Monoclinic Sr4Te2Br3Cl from first principles

Sr4Te2Br3Cl was built from Sr2TeBr2 (P-3m1; itself a constructed crystal) by replacing 25% of the Br by Cl in an ordered pattern.

How was it computed?
The DFT code relaxed the cell in r2SCAN+D3(BJ), with the DFT code's soft PAW datasets, plane waves to 500 eV, Gaussian smearing of 0.02 eV. A copy was also relaxed with the hybrid HSE06+D3(BJ).

Computing times, on virtual CPUs of a shared AMD EPYC server
Method | k-points | One run
r2SCAN+D3(BJ) | 6×6×6 | 4.7 min on 1 CPU
r2SCAN+rVV10 | 6×6×6 | 75 s on 2 CPUs
DD-RSH-CAM | 3×3×3 | 1.6 min on 2 CPUs
HSE06+D3(BJ) | 3×3×3 | 97 s on 2 CPUs
One run is the wall time to compute the 10-atom cell from scratch, at fixed geometry with those k-points, plus any analysis of its bands, orbitals and charges, which differs between methods. One run of DD-RSH-CAM leaves out the run for its permittivity. Semilocal runs correct the energies, forces and stresses of HSE06+D3(BJ) for a coarse k-mesh, and a single run's time leaves them out.

Spin-orbit coupling is left out of the properties listed below, though the crystal holds Te. The formation energy's elemental references include the Br2 molecule. HSE06+D3(BJ): In tests on layered crystals, this functional made a layer's own lattice about 1% too small, and put the layers about 3% too close. The HSE06+D3(BJ) k-mesh is coarse, which can put its gap about 0.05 eV off.

What does the calculation predict?
Band gap (eV): r2SCAN+D3(BJ) gives 3.36, HSE06+D3(BJ) gives 3.75
Formation energy (eV/atom): r2SCAN+D3(BJ) gives −2.422, HSE06+D3(BJ) gives −2.372
Volume per atom (Å³): r2SCAN+D3(BJ) gives 34.22, HSE06+D3(BJ) gives 32.95
Bulk modulus (GPa): HSE06+D3(BJ) gives 33

In r2SCAN+D3(BJ) the gap is nearly direct in this ordered cell; the valence edge is mainly Te p; the conduction edge is mainly Sr d.

What is known of its stability?
At 0 K, r2SCAN+D3(BJ) finds no imaginary vibration at the zone centre. Its r2SCAN+D3(BJ) energy of mixing from Sr2TeBr2 and Sr2TeCl2 in the P-3m1 structure is +3 meV/atom.

Where are the atoms?
The crystal is monoclinic (Cm). Its primitive cell in JSON:
{"lattice_angstrom": [[-4.8103, 0.0, 0.0], [0.0, 8.3477, 0.0052], [2.4052, -4.1793, -8.5237]], "species": ["Cl", "Br", "Br", "Br", "Sr", "Sr", "Sr", "Sr", "Te", "Te"], "fractional": [[0.6768, 0.0112, 0.3535], [0.1853, 0.5187, 0.3705], [0.3126, 0.9872, 0.6252], [0.8134, 0.4715, 0.6269], [0.8939, 0.228, 0.7878], [0.387, 0.719, 0.7739], [0.1162, 0.7904, 0.2324], [0.6132, 0.2724, 0.2264], [0.9989, 0.997, 0.9977], [0.5029, 0.5045, 0.0057]]}